Relaxed point defects in BaMgCdTe3 (Cmcm)

Each is one defect in a periodic cell, named by the atoms that it adds and removes. Nearby atoms may have rearranged, and its site needn't be the most stable one. Unless it was free, the lattice is the bulk crystal's, which may come from another functional.

One Cd vacancy (Ba10Cd9Mg10Te30), relaxed in r2SCAN:
59
Lattice="0 0 11.5168 -11.3103 -7.5738 0 0 -15.1476 11.5168" pbc="T T T"
Te -2.273 -2.049 0.59
Cd -9.037 -8.044 2.883
Ba 0.001 -3.626 2.86
Te -6.745 -6.424 2.986
Ba -4.545 -3.608 3.016
Te -9.053 -9.584 5.223
Te -4.334 -9.505 5.235
Te -2.255 -2.01 5.223
Mg -2.288 -7.282 5.288
Mg -6.739 -7.616 5.778
Mg 0.001 -0.011 5.774
Te 0.001 -5.72 6.292
Te -4.493 -5.592 6.397
Cd -6.947 -14.866 8.624
Te -6.746 -8.856 8.612
Cd -4.361 -7.292 8.624
Cd 0.001 -7.302 8.56
Ba -9.033 -11.55 8.667
Ba -4.512 -11.574 8.681
Cd -9.016 -7.207 8.662
Ba -2.275 -3.976 8.667
Te 0.001 -1.277 8.662
Te -9.144 -16.564 9.135
Te -2.164 -8.99 9.135
Te 0.001 -5.588 10.836
Te -6.733 -13.221 10.899
Te -4.575 -5.648 10.899
Te -2.262 -13.228 10.996
Mg -4.555 -15.254 11.518
Mg -6.753 -7.681 11.518
Mg 0.001 -0.109 11.543
Mg -9.059 -14.996 11.653
Mg -2.249 -7.422 11.653
Te -9.035 -9.623 12.106
Te -6.691 -17.247 12.172
Te -4.617 -9.673 12.172
Te 0.001 -9.3 12.893
Te -9.013 -13.743 14.239
Te -2.296 -6.169 14.239
Ba -8.931 -18.955 14.353
Cd -6.891 -15.572 14.369
Cd -2.272 -15.618 14.4
Ba -2.377 -11.381 14.353
Cd -4.417 -7.998 14.369
Te -4.563 -13.998 14.503
Te 0.001 -13.959 14.458
Ba -6.763 -11.182 14.532
Te 0.001 -9.258 15.709
Te -6.974 -17.079 16.752
Mg -9.02 -14.856 16.805
Mg -4.57 -15.19 17.295
Te -9.064 -20.722 17.909
Te -6.816 -13.166 17.913
Te -2.244 -13.148 17.909
Te -4.563 -16.43 20.129
Ba -6.796 -19.148 20.198
Cd -2.292 -14.781 20.179
Ba 0.001 -11.721 20.259
Te -9.046 -20.802 22.513
